Relaxed structures from a DFT study of Al on Hf's site in a stack of monoclinic HfO2(010) between TiN(001) electrodes with 7.5 more O per nm²

They can include metastable forms and reference structures, such as a clean host or a free molecule. Learned potentials proposed many of the starting structures, and made any amorphous part.

A periodic cell (AlHf55N60O128Ti60), relaxed in r2SCAN:
304
Lattice="10.59 0 0 3.6134 10.0883 0 0.1705 -0.6816 30.7804" pbc="T T T"
Ti 3.892 5.963 0.023
Ti 12.76 8.477 0.029
N 8.286 7.23 0.148
Ti 3.303 1.728 0.153
N 10.1 4.842 0.209
N 5.962 5.488 0.231
N 9.6 0.358 0.333
N 5.313 1.435 0.349
N 1.228 2.17 0.318
N 7.578 3.088 0.328
N 3.595 3.852 0.296
N 12.444 6.369 0.265
N 4.273 7.971 0.338
N 10.715 8.883 0.25
N 6.586 9.695 0.343
Ti 10.032 4.719 2.119
Ti 8.327 7.221 2.089
Ti 7.701 3.012 2.224
Ti 10.667 8.899 2.249
Ti 9.462 0.487 2.283
N 7.401 0.909 2.255
Ti 5.353 1.333 2.329
N 3.273 1.743 2.35
Ti 1.183 2.173 2.302
N 12.101 4.277 2.281
N 8.027 5.139 2.296
Ti 5.987 5.533 2.277
N 3.91 5.945 2.311
Ti 12.418 6.377 2.307
N 12.752 8.462 2.322
Ti 6.606 9.679 2.314
N 0.936 0.046 2.37
N 9.747 2.609 2.391
N 5.645 3.444 2.39
Ti 3.621 3.86 2.365
N 10.358 6.799 2.382
N 6.305 7.609 2.39
Ti 4.251 8.034 2.362
N 8.646 9.296 2.365
Ti 12.081 4.29 4.439
Ti 0.911 0.068 4.485
N 9.447 0.488 4.46
Ti 7.394 0.907 4.473
N 5.342 1.325 4.484
Ti 3.288 1.746 4.46
N 1.215 2.176 4.458
Ti 9.737 2.623 4.46
N 7.707 3.02 4.486
Ti 5.675 3.437 4.49
N 3.585 3.854 4.467
N 10.063 4.699 4.455
Ti 8.044 5.11 4.486
N 5.981 5.526 4.474
Ti 3.906 5.951 4.473
N 12.421 6.376 4.47
Ti 10.358 6.793 4.458
N 8.339 7.203 4.491
Ti 6.321 7.611 4.506
N 4.228 8.048 4.478
Ti 12.728 8.465 4.454
N 10.695 8.882 4.458
Ti 8.664 9.28 4.484
N 6.597 9.726 4.487
N 0.926 0.071 6.595
Ti 9.436 0.48 6.613
N 3.262 1.768 6.574
Ti 1.206 2.223 6.629
N 9.756 2.605 6.579
N 5.65 3.44 6.622
Ti 3.561 3.868 6.58
N 12.097 4.293 6.555
N 8.043 5.103 6.562
Ti 5.984 5.526 6.637
N 3.902 5.958 6.635
N 10.375 6.763 6.648
Ti 4.192 8.042 6.58
N 12.758 8.457 6.554
N 8.655 9.293 6.554
Ti 6.629 9.729 6.643
N 7.388 0.904 6.69
Ti 5.325 1.326 6.662
Ti 7.734 3.002 6.695
Ti 12.416 6.368 6.665
N 6.301 7.626 6.666
Ti 10.701 8.89 6.718
Ti 8.369 7.185 6.825
Ti 10.074 4.681 6.851
N 9.476 0.379 8.594
N 5.184 1.457 8.612
N 1.226 2.209 8.601
N 3.538 3.931 8.608
N 10.83 8.81 8.613
N 6.583 9.734 8.629
N 7.686 3.018 8.692
N 5.958 5.534 8.681
N 12.441 6.413 8.712
N 8.301 7.06 8.734
N 4.218 8.05 8.65
Ti 0.896 0.089 8.792
N 10.115 4.673 8.794
Ti 5.643 3.425 8.913
Ti 3.92 5.938 8.92
Ti 7.493 0.843 9.038
Ti 6.224 7.668 8.95
Ti 3.15 1.971 9.188
Ti 10.376 6.89 9.314
Ti 12.804 8.391 9.284
Ti 9.693 2.635 9.532
Ti 12.141 4.192 9.498
Ti 7.991 5.11 9.618
Ti 8.319 9.853 9.73
O 6.434 0.342 10.487
O 1.052 0.392 10.53
O 8.643 1.314 10.616
O 2.728 3.06 10.695
O 5.572 3.326 10.687
O 3.732 0.852 10.804
O 10.9 3.112 10.838
O 3.945 5.88 10.827
O 11.318 7.831 10.817
O 6.049 7.954 10.824
O 9.338 6.189 10.877
O 8.622 3.751 10.991
O 11.977 5.32 11.032
O 13.646 8.423 11.022
O 6.91 5.551 11.087
O 8.544 8.606 11.119
Hf 10.272 4.739 12.015
Hf 5.169 4.784 12.025
Hf 4.812 9.136 11.965
Hf 10.263 9.162 12.075
Hf 12.865 6.84 12.175
Hf 7.592 7.084 12.246
Hf 2.982 1.968 12.409
Hf 8.318 2.117 12.417
O 6.804 0.867 13.036
O 1.471 0.786 13.071
O 4.437 3.274 13.283
O 11.37 5.899 13.339
O 6.102 5.999 13.335
O 9.747 3.301 13.439
O 3.486 5.683 13.435
O 11.682 8.364 13.398
O 6.361 8.456 13.4
O 7.077 3.357 13.488
O 8.75 5.74 13.472
O 3.679 8.225 13.452
O 9.035 8.282 13.51
O 9.395 0.837 13.637
O 1.838 3.238 13.562
O 4.121 0.826 13.688
Hf 5.714 1.98 14.438
Hf 11.02 1.953 14.475
Hf 4.925 7.026 14.589
Hf 10.238 6.978 14.597
Hf 3.074 4.212 14.919
Hf 8.365 4.224 14.941
Hf 7.592 9.307 14.938
Hf 12.889 9.268 14.901
O 0.384 0.236 15.594
O 5.701 0.262 15.591
O 4.724 5.32 15.674
O 10.011 5.304 15.732
O 4.306 2.845 15.963
O 9.601 2.828 16.002
O 6.956 2.857 15.981
O 3.497 7.89 16.047
O 6.158 7.938 15.971
O 11.459 7.921 15.966
O 1.653 2.851 16.061
O 8.795 7.9 16.062
O 8.33 0.268 16.345
O 12.695 5.348 16.269
O 7.392 5.371 16.271
O 3.033 0.296 16.374
Hf 5.739 4.235 17.066
Hf 11.046 4.225 17.115
Hf 4.937 9.319 17.093
Hf 10.227 9.301 17.083
Hf 8.351 1.962 17.514
Hf 7.521 7.026 17.513
Hf 12.833 6.993 17.531
Hf 3.042 2.035 17.564
O 1.334 0.946 18.19
O 6.621 0.924 18.19
O 11.124 5.948 18.209
O 5.826 5.956 18.192
O 9.783 3.344 18.534
O 4.472 3.398 18.509
O 3.66 8.395 18.549
O 7.122 3.368 18.606
O 6.308 8.416 18.599
O 8.96 8.405 18.563
O 11.604 8.4 18.596
O 1.91 3.394 18.811
O 3.179 5.905 18.929
O 8.468 5.934 18.917
O 3.977 0.899 18.96
O 9.275 0.89 18.964
Hf 4.868 7.005 19.641
Hf 10.17 6.999 19.646
Hf 5.641 1.994 19.655
Hf 11.005 1.969 19.697
Al 3.238 4.386 19.992
Hf 8.368 4.232 20.079
Hf 7.579 9.271 20.087
Hf 12.871 9.262 20.084
O 4.776 5.295 20.742
O 0.381 0.191 20.759
O 5.658 0.264 20.791
O 10.076 5.294 20.79
O 6.889 2.833 21.142
O 9.529 2.833 21.143
O 4.174 2.921 21.076
O 11.447 7.845 21.108
O 6.15 7.856 21.111
O 3.501 7.855 21.204
O 8.801 7.882 21.195
O 1.491 2.614 21.309
O 2.201 5.15 21.413
O 8.306 0.228 21.536
O 7.408 5.295 21.497
O 3.024 0.211 21.554
Hf 5.682 4.237 22.178
Hf 11.059 4.171 22.161
Hf 4.929 9.246 22.246
Hf 10.23 9.249 22.231
Hf 3.027 1.971 22.589
Hf 12.842 6.877 22.585
Hf 7.533 6.998 22.647
Hf 8.326 1.938 22.658
O 1.356 0.815 23.427
O 6.638 0.848 23.407
O 11.206 5.828 23.413
O 5.878 5.875 23.456
O 4.476 3.323 23.65
O 9.769 3.311 23.652
O 11.639 8.324 23.71
O 6.343 8.367 23.72
O 8.986 8.378 23.727
O 1.812 3.294 23.789
O 7.094 3.303 23.759
O 3.688 8.36 23.77
O 3.278 5.88 24.025
O 8.587 5.894 23.989
O 3.983 0.902 24.124
O 9.262 0.862 24.114
Hf 5.664 1.944 24.818
Hf 10.974 1.924 24.798
Hf 4.916 7.01 24.821
Hf 10.231 6.978 24.766
Hf 3.05 4.197 25.138
Hf 8.331 4.234 25.123
Hf 12.857 9.227 25.26
Hf 7.542 9.287 25.264
O 10.816 0.307 26.045
O 5.553 0.305 26.105
O 9.529 2.936 26.215
O 11.492 7.863 26.218
O 6.142 7.982 26.196
O 1.61 2.766 26.349
O 6.882 2.855 26.33
O 4.296 2.998 26.268
O 4.492 5.54 26.298
O 9.825 5.475 26.25
O 8.832 7.917 26.273
O 12.464 5.229 26.383
O 7.199 5.324 26.374
O 3.539 7.942 26.437
O 8.148 0.261 26.672
O 2.88 0.355 26.66
Hf 10.254 9.102 27.297
Hf 4.981 9.258 27.317
Hf 10.973 4.14 27.483
Hf 5.711 4.376 27.543
Hf 8.303 2.048 27.642
Hf 2.815 6.434 27.699
Hf 8.296 6.486 27.696
Hf 3.164 2.089 27.763
O 10.018 2.616 28.607
O 11.663 5.672 28.637
O 4.924 2.8 28.702
O 6.594 5.901 28.686
O 9.949 7.47 28.729
O 9.231 5.036 28.843
O 0.635 0.287 28.93
O 1.929 3.27 28.91
O 7.254 3.387 28.907
O 4.034 5.341 28.902
O 7.671 8.109 28.884
O 13.004 7.895 29.037
O 5.251 8.167 29.034
O 6.315 -0.184 29.104
O 3.317 0.744 29.197
O 8.525 0.781 29.231
Ti 10.247 1.375 29.998
Ti 10.577 6.116 30.102
Ti 6.429 7.03 30.217
Ti 8.877 8.588 30.185
Ti 5.771 2.829 30.437
Ti 8.199 4.33 30.405
Ti 4.831 9.255 30.54
Ti 7.467 0.286 30.681
Ti 1.757 3.554 30.777

A periodic cell (AlHf55N60O128Ti60), relaxed in r2SCAN:
304
Lattice="10.59 0 0 3.6134 10.0883 0 0.1705 -0.6816 30.7804" pbc="T T T"
Ti 3.888 5.965 0.024
Ti 12.758 8.479 0.032
Ti 3.301 1.731 0.156
N 10.098 4.847 0.214
N 5.959 5.494 0.236
N 8.282 7.236 0.153
N 9.602 0.359 0.337
N 1.226 2.173 0.321
N 7.572 3.093 0.334
N 3.591 3.856 0.301
N 12.444 6.371 0.271
N 4.271 7.972 0.343
N 10.714 8.887 0.254
N 6.584 9.698 0.349
N 5.311 1.438 0.352
Ti 10.031 4.722 2.12
Ti 8.325 7.225 2.094
Ti 7.7 3.015 2.226
Ti 9.462 0.489 2.284
N 7.399 0.912 2.257
Ti 5.351 1.336 2.332
Ti 1.182 2.176 2.304
N 12.099 4.28 2.285
N 8.025 5.142 2.299
Ti 5.986 5.537 2.281
N 3.909 5.947 2.316
Ti 12.416 6.379 2.31
N 12.751 8.465 2.327
Ti 10.666 8.902 2.25
Ti 6.605 9.682 2.317
N 0.935 0.049 2.373
N 3.272 1.746 2.353
N 9.746 2.611 2.394
N 5.643 3.448 2.392
Ti 3.619 3.864 2.368
N 10.357 6.802 2.386
N 6.304 7.612 2.394
Ti 4.25 8.036 2.366
N 8.645 9.299 2.369
Ti 12.08 4.293 4.443
Ti 0.91 0.071 4.488
N 9.446 0.491 4.462
Ti 7.394 0.909 4.475
N 5.341 1.328 4.486
Ti 3.286 1.748 4.462
N 1.214 2.178 4.46
Ti 9.736 2.625 4.462
N 7.706 3.023 4.487
Ti 5.674 3.44 4.492
N 3.583 3.856 4.469
N 10.062 4.702 4.458
Ti 8.043 5.112 4.488
N 5.981 5.529 4.476
Ti 3.905 5.954 4.477
N 12.42 6.378 4.473
Ti 10.357 6.796 4.461
N 8.338 7.206 4.494
Ti 6.32 7.614 4.51
N 4.227 8.051 4.48
Ti 12.726 8.469 4.457
N 10.694 8.885 4.46
Ti 8.664 9.282 4.487
N 6.596 9.729 4.489
N 0.925 0.073 6.597
Ti 9.435 0.483 6.614
N 3.262 1.77 6.577
Ti 1.205 2.225 6.63
N 9.755 2.607 6.581
N 5.65 3.442 6.623
Ti 3.561 3.87 6.581
N 12.096 4.295 6.558
N 8.043 5.105 6.564
Ti 5.984 5.528 6.636
N 3.902 5.96 6.637
Ti 4.191 8.045 6.581
N 12.757 8.46 6.557
N 8.655 9.296 6.556
Ti 6.628 9.732 6.643
N 7.388 0.906 6.691
Ti 5.326 1.328 6.66
Ti 7.734 3.004 6.694
Ti 12.414 6.371 6.666
N 10.375 6.765 6.651
N 6.3 7.628 6.669
Ti 10.701 8.892 6.719
Ti 8.37 7.186 6.822
Ti 10.074 4.683 6.85
N 9.477 0.383 8.595
N 5.188 1.456 8.61
N 1.224 2.21 8.602
N 3.54 3.933 8.606
N 10.828 8.812 8.615
N 6.583 9.736 8.628
N 7.689 3.021 8.692
N 5.96 5.535 8.681
N 12.44 6.414 8.714
N 8.303 7.063 8.735
N 4.217 8.053 8.652
Ti 0.896 0.089 8.791
N 10.114 4.674 8.796
Ti 5.644 3.427 8.907
Ti 3.918 5.941 8.914
Ti 6.227 7.665 8.941
Ti 7.493 0.847 9.037
Ti 3.153 1.967 9.18
Ti 10.376 6.892 9.313
Ti 12.804 8.393 9.284
Ti 9.698 2.633 9.528
Ti 12.145 4.189 9.497
Ti 7.996 5.106 9.611
Ti 8.323 9.849 9.719
O 6.434 0.346 10.486
O 1.055 0.39 10.531
O 8.644 1.315 10.615
O 2.731 3.058 10.688
O 5.577 3.324 10.68
O 3.735 0.85 10.792
O 10.903 3.11 10.838
O 3.944 5.883 10.826
O 11.322 7.832 10.819
O 6.057 7.948 10.821
O 9.342 6.19 10.882
O 8.626 3.751 10.992
O 11.981 5.318 11.037
O 13.648 8.423 11.025
O 6.915 5.547 11.083
O 8.548 8.608 11.117
Hf 10.278 4.735 12.014
Hf 5.17 4.783 12.012
Hf 4.82 9.128 11.957
Hf 10.267 9.165 12.07
Hf 12.869 6.837 12.172
Hf 7.599 7.079 12.234
Hf 2.992 1.965 12.397
Hf 8.321 2.123 12.411
O 6.819 0.866 13.035
O 1.485 0.776 13.07
O 4.436 3.273 13.256
O 6.111 5.984 13.334
O 9.751 3.301 13.444
O 3.493 5.683 13.434
O 11.379 5.885 13.355
O 6.37 8.443 13.394
O 11.683 8.359 13.402
O 1.842 3.233 13.55
O 7.079 3.36 13.486
O 8.763 5.737 13.479
O 3.691 8.22 13.451
O 9.042 8.277 13.503
O 9.408 0.833 13.62
O 4.134 0.811 13.663
Hf 5.706 1.984 14.425
Hf 11.033 1.94 14.456
Hf 4.94 7.012 14.583
Hf 10.236 6.975 14.591
Hf 3.055 4.229 14.913
Hf 8.354 4.227 14.94
Hf 7.598 9.296 14.922
Hf 12.898 9.284 14.879
O 0.392 0.238 15.598
O 5.699 0.266 15.584
O 4.684 5.339 15.714
O 9.978 5.352 15.807
O 4.277 2.838 15.884
O 1.635 2.848 16.045
O 6.952 2.849 15.975
O 9.598 2.839 15.998
O 3.505 7.904 16.028
O 6.158 7.931 15.97
O 11.461 7.902 15.977
O 8.793 7.906 16.05
O 7.362 5.387 16.223
O 8.331 0.253 16.33
O 12.635 5.363 16.267
O 3.048 0.284 16.363
Hf 5.743 4.219 17.069
Hf 11.022 4.176 17.077
Hf 4.951 9.306 17.108
Hf 10.216 9.307 17.076
Hf 8.345 1.947 17.52
Hf 3.092 1.996 17.539
Hf 7.534 7.006 17.511
Hf 12.864 7.066 17.466
O 1.361 0.93 18.198
O 6.652 0.887 18.196
O 5.913 5.893 18.26
O 4.562 3.227 18.39
O 9.795 3.305 18.537
O 3.66 8.397 18.543
O 7.154 3.356 18.589
O 11.402 5.734 18.559
O 11.59 8.324 18.577
O 6.323 8.385 18.594
O 8.965 8.373 18.556
O 1.848 3.38 18.685
O 3.299 5.92 18.796
O 8.585 5.877 18.827
O 3.974 0.861 18.967
O 9.282 0.864 18.96
Al 2.186 4.871 19.606
Hf 11.004 1.926 19.7
Hf 5.646 1.994 19.677
Hf 4.903 6.919 19.699
Hf 10.143 7.004 19.688
Hf 8.387 4.205 20.085
Hf 12.873 9.245 20.084
Hf 7.579 9.259 20.091
O 5.703 0.185 20.74
O 0.379 0.192 20.767
O 10.033 5.291 20.846
O 4.811 5.394 20.922
O 6.999 2.835 21.109
O 6.168 7.875 21.127
O 11.44 7.866 21.11
O 1.556 2.712 21.234
O 9.579 2.814 21.16
O 8.807 7.838 21.191
O 3.492 7.865 21.203
O 4.457 2.689 21.261
O 12.621 5.302 21.304
O 7.426 5.296 21.482
O 3.027 0.219 21.552
O 8.33 0.215 21.553
Hf 5.691 4.206 22.169
Hf 11.027 4.156 22.21
Hf 10.224 9.256 22.231
Hf 4.94 9.249 22.253
Hf 3.065 1.992 22.567
Hf 12.834 6.932 22.619
Hf 8.327 1.929 22.656
Hf 7.525 6.973 22.658
O 1.338 0.836 23.404
O 6.627 0.852 23.394
O 11.22 5.828 23.442
O 5.927 5.852 23.522
O 9.76 3.306 23.669
O 4.47 3.371 23.719
O 11.642 8.329 23.722
O 6.337 8.373 23.723
O 8.981 8.373 23.726
O 1.809 3.313 23.766
O 7.103 3.284 23.768
O 3.685 8.364 23.773
O 3.278 5.883 24.006
O 8.608 5.881 23.992
O 3.976 0.915 24.125
O 9.256 0.863 24.135
Hf 10.978 1.917 24.799
Hf 5.657 1.956 24.816
Hf 4.924 7 24.817
Hf 10.227 6.977 24.778
Hf 3.05 4.198 25.136
Hf 8.317 4.234 25.13
Hf 12.86 9.235 25.278
Hf 7.542 9.293 25.258
O 5.554 0.308 26.1
O 10.825 0.309 26.051
O 9.524 2.943 26.222
O 11.489 7.87 26.228
O 6.146 7.981 26.197
O 1.61 2.773 26.341
O 6.873 2.858 26.339
O 4.291 3.006 26.294
O 4.481 5.546 26.305
O 9.816 5.482 26.265
O 8.827 7.921 26.276
O 12.455 5.24 26.385
O 7.193 5.323 26.386
O 3.538 7.948 26.449
O 8.149 0.266 26.687
O 2.882 0.357 26.662
Hf 10.247 9.108 27.3
Hf 4.99 9.252 27.32
Hf 10.97 4.145 27.479
Hf 5.701 4.373 27.546
Hf 8.298 2.056 27.647
Hf 2.812 6.436 27.698
Hf 8.29 6.49 27.699
Hf 3.16 2.088 27.766
O 10.017 2.622 28.611
O 11.659 5.671 28.644
O 4.922 2.797 28.715
O 6.587 5.905 28.693
O 9.944 7.473 28.733
O 0.637 0.288 28.931
O 1.926 3.27 28.912
O 7.25 3.393 28.913
O 9.225 5.041 28.852
O 4.029 5.34 28.907
O 7.667 8.114 28.887
O 12.999 7.894 29.042
O 5.25 8.168 29.041
O 6.315 -0.181 29.109
O 3.316 0.742 29.202
O 8.524 0.79 29.24
Ti 10.249 1.375 29.994
Ti 10.573 6.12 30.101
Ti 6.427 7.026 30.223
Ti 8.872 8.591 30.188
Ti 5.768 2.833 30.444
Ti 8.196 4.334 30.41
Ti 4.832 9.256 30.545
Ti 7.464 0.289 30.685
Ti 1.755 3.556 30.776

A periodic cell (AlHf55N60O128Ti60, net moment 0.6 μB), relaxed in HSE06:
304
Lattice="10.59 0 0 3.6134 10.0883 0 0.1705 -0.6816 30.7804" pbc="T T T"
Ti 1.625 4.258 0.019
Ti 3.906 5.931 0.051
Ti 12.733 8.458 0.062
Ti 3.303 1.754 0.179
N 10.095 4.886 0.237
N 5.984 5.521 0.244
N 8.277 7.262 0.173
N 1.22 2.161 0.345
N 3.59 3.85 0.32
N 12.443 6.376 0.292
N 10.724 8.858 0.279
N 9.627 0.337 0.36
N 5.303 1.416 0.373
N 7.561 3.1 0.361
N 4.285 7.973 0.37
N 6.556 9.698 0.377
Ti 10.011 4.737 2.095
Ti 8.331 7.236 2.092
N 7.4 0.913 2.24
Ti 9.461 0.481 2.27
Ti 5.356 1.315 2.335
Ti 1.171 2.197 2.308
Ti 7.679 2.994 2.273
N 12.093 4.279 2.284
N 8.029 5.151 2.314
Ti 5.991 5.565 2.316
N 3.913 5.941 2.314
Ti 12.424 6.359 2.34
N 12.756 8.462 2.338
Ti 10.681 8.917 2.28
Ti 6.601 9.655 2.329
N 0.937 0.045 2.403
N 3.268 1.751 2.368
N 9.754 2.607 2.405
N 5.638 3.445 2.393
Ti 3.658 3.873 2.396
N 10.354 6.791 2.412
N 6.31 7.614 2.404
Ti 4.233 8.019 2.378
N 8.637 9.303 2.392
Ti 12.065 4.281 4.433
Ti 0.901 0.092 4.483
N 9.446 0.485 4.46
Ti 7.394 0.905 4.473
N 5.341 1.33 4.483
Ti 3.296 1.727 4.463
N 1.216 2.168 4.457
Ti 9.725 2.636 4.452
N 7.708 3.031 4.483
Ti 5.683 3.447 4.488
N 3.579 3.85 4.463
N 10.065 4.696 4.455
Ti 8.05 5.112 4.485
N 5.985 5.521 4.472
Ti 3.905 5.949 4.473
N 12.416 6.381 4.472
Ti 10.35 6.792 4.46
N 8.335 7.207 4.489
Ti 6.336 7.617 4.513
N 4.232 8.052 4.481
Ti 12.717 8.459 4.457
N 10.692 8.871 4.461
Ti 8.676 9.265 4.492
N 6.595 9.736 4.487
N 3.26 1.769 6.54
N 12.09 4.29 6.543
N 8.046 5.111 6.532
Ti 4.154 8.03 6.548
N 12.763 8.456 6.549
N 8.646 9.296 6.538
N 0.93 0.063 6.577
Ti 9.431 0.499 6.606
Ti 1.209 2.247 6.614
N 9.763 2.599 6.553
N 5.645 3.44 6.608
Ti 3.577 3.884 6.566
Ti 5.975 5.543 6.605
N 3.897 5.963 6.633
Ti 12.41 6.336 6.625
N 10.371 6.751 6.632
Ti 6.639 9.705 6.636
N 7.387 0.901 6.706
Ti 5.326 1.334 6.675
Ti 7.719 2.983 6.662
N 6.307 7.625 6.662
Ti 10.721 8.908 6.667
Ti 10.069 4.666 6.85
Ti 8.389 7.165 6.848
N 9.484 0.395 8.57
N 5.157 1.478 8.585
N 1.255 2.206 8.569
N 3.525 3.929 8.576
N 4.221 8.053 8.627
N 10.844 8.799 8.581
N 6.59 9.743 8.602
N 7.677 3.042 8.663
N 5.957 5.527 8.656
N 12.419 6.384 8.7
N 8.303 7.02 8.705
Ti 0.895 0.065 8.765
N 10.121 4.641 8.768
Ti 5.669 3.444 8.88
Ti 3.903 5.971 8.891
Ti 6.183 7.647 8.927
Ti 7.517 0.782 8.992
Ti 3.127 2.016 9.155
Ti 12.839 8.396 9.245
Ti 10.445 6.932 9.275
Ti 9.658 2.654 9.538
Ti 12.122 4.231 9.48
Ti 7.998 5.153 9.6
Ti 4.67 -0.204 9.729
O 6.428 0.322 10.428
O 1.051 0.378 10.488
O 8.626 1.328 10.586
O 5.561 3.355 10.639
O 2.697 3.064 10.658
O 3.724 0.882 10.774
O 10.881 3.126 10.795
O 3.924 5.886 10.797
O 9.339 6.195 10.828
O 11.312 7.835 10.808
O 6.042 7.957 10.802
O 8.619 3.756 10.968
O 11.964 5.316 11.009
O 13.647 8.423 10.998
O 6.916 5.561 11.054
O 8.529 8.624 11.085
Hf 4.804 9.14 11.938
Hf 5.156 4.803 11.984
Hf 10.251 4.755 11.989
Hf 10.254 9.168 12.042
Hf 12.857 6.854 12.151
Hf 7.582 7.1 12.218
Hf 2.975 1.986 12.389
Hf 8.318 2.119 12.397
O 1.461 0.801 13.033
O 6.793 0.878 12.993
O 4.442 3.286 13.249
O 11.358 5.917 13.304
O 6.09 6.014 13.293
O 9.75 3.306 13.418
O 3.481 5.693 13.418
O 3.671 8.229 13.434
O 11.669 8.379 13.386
O 6.354 8.463 13.384
O 7.091 3.346 13.489
O 8.747 5.747 13.452
O 9.024 8.283 13.479
O 9.386 0.849 13.636
O 1.846 3.235 13.563
O 4.109 0.845 13.678
Hf 5.713 1.985 14.422
Hf 11.019 1.955 14.465
Hf 4.923 7.031 14.57
Hf 10.233 6.986 14.576
Hf 3.081 4.222 14.907
Hf 8.373 4.228 14.928
Hf 7.591 9.316 14.921
Hf 12.889 9.272 14.888
O 0.387 0.237 15.578
O 5.705 0.263 15.568
O 4.732 5.324 15.655
O 10.02 5.308 15.71
O 4.309 2.854 15.941
O 9.604 2.838 15.993
O 6.96 2.864 15.974
O 3.499 7.898 16.038
O 6.158 7.945 15.956
O 8.795 7.911 16.047
O 11.46 7.925 15.954
O 1.656 2.86 16.057
O 8.331 0.266 16.342
O 12.7 5.348 16.266
O 7.399 5.371 16.264
O 3.034 0.296 16.369
Hf 5.746 4.239 17.056
Hf 11.049 4.232 17.106
Hf 4.942 9.322 17.087
Hf 10.23 9.304 17.074
Hf 8.353 1.961 17.508
Hf 7.522 7.026 17.504
Hf 12.834 6.992 17.525
Hf 3.045 2.036 17.557
O 1.339 0.949 18.186
O 6.627 0.925 18.182
O 5.831 5.957 18.185
O 11.126 5.952 18.201
O 9.791 3.339 18.53
O 4.489 3.375 18.486
O 3.662 8.386 18.547
O 7.13 3.362 18.605
O 6.309 8.41 18.593
O 8.961 8.398 18.555
O 11.605 8.396 18.592
O 1.92 3.389 18.813
O 3.179 5.904 18.932
O 8.47 5.937 18.917
O 3.981 0.897 18.959
O 9.28 0.894 18.966
Hf 4.866 6.997 19.64
Hf 10.169 6.997 19.646
Hf 5.641 1.992 19.652
Hf 11.008 1.967 19.698
Al 3.225 4.393 20.011
Hf 8.371 4.234 20.078
Hf 7.581 9.273 20.085
Hf 12.875 9.265 20.083
O 4.771 5.292 20.745
O 0.38 0.19 20.761
O 5.657 0.259 20.789
O 10.075 5.293 20.791
O 6.889 2.837 21.145
O 4.174 2.926 21.078
O 6.149 7.86 21.111
O 11.446 7.851 21.109
O 9.529 2.84 21.153
O 3.499 7.86 21.212
O 8.8 7.885 21.199
O 1.49 2.622 21.316
O 2.193 5.152 21.426
O 8.306 0.225 21.545
O 7.404 5.291 21.502
O 3.021 0.21 21.559
Hf 5.681 4.234 22.184
Hf 11.054 4.172 22.174
Hf 10.23 9.25 22.236
Hf 4.931 9.244 22.252
Hf 3.021 1.968 22.596
Hf 12.837 6.881 22.596
Hf 8.323 1.934 22.666
Hf 7.53 6.991 22.651
O 1.354 0.816 23.43
O 6.636 0.85 23.407
O 11.201 5.83 23.42
O 5.873 5.874 23.458
O 4.474 3.316 23.659
O 9.769 3.3 23.669
O 11.636 8.318 23.717
O 6.339 8.358 23.725
O 8.983 8.369 23.735
O 1.811 3.288 23.806
O 7.095 3.298 23.773
O 3.684 8.352 23.784
O 3.269 5.879 24.045
O 8.578 5.89 24.01
O 3.981 0.901 24.142
O 9.258 0.862 24.139
Hf 5.665 1.94 24.831
Hf 10.976 1.915 24.816
Hf 4.909 7.001 24.831
Hf 10.222 6.976 24.779
Hf 8.336 4.226 25.144
Hf 3.052 4.193 25.157
Hf 12.859 9.223 25.277
Hf 7.544 9.284 25.273
O 5.563 0.291 26.105
O 10.831 0.286 26.053
O 9.541 2.935 26.247
O 11.479 7.874 26.217
O 6.134 7.984 26.194
O 6.894 2.842 26.344
O 4.305 2.994 26.286
O 4.498 5.529 26.314
O 9.828 5.469 26.27
O 8.829 7.912 26.295
O 1.618 2.758 26.366
O 12.478 5.213 26.427
O 7.213 5.306 26.41
O 3.535 7.929 26.469
O 8.162 0.25 26.716
O 2.892 0.338 26.698
Hf 10.255 9.099 27.317
Hf 4.991 9.238 27.336
Hf 10.982 4.124 27.511
Hf 5.72 4.359 27.566
Hf 8.313 2.043 27.675
Hf 2.829 6.416 27.741
Hf 8.318 6.471 27.722
Hf 3.172 2.085 27.789
O 10.035 2.598 28.641
O 4.923 2.8 28.725
O 11.656 5.663 28.671
O 6.608 5.903 28.712
O 9.951 7.464 28.752
O 1.937 3.268 28.932
O 7.261 3.384 28.915
O 9.231 5.031 28.892
O 4.056 5.335 28.933
O 7.689 8.095 28.926
O 0.642 0.254 28.959
O 6.331 -0.196 29.133
O 13.015 7.866 29.084
O 5.282 8.16 29.072
O 3.315 0.757 29.239
O 8.53 0.803 29.291
Ti 10.282 1.341 29.997
Ti 10.57 6.073 30.119
Ti 6.448 6.987 30.237
Ti 8.911 8.572 30.18
Ti 8.127 4.291 30.442
Ti 5.735 2.825 30.477
Ti 4.855 9.208 30.573
Ti 7.443 0.346 30.727
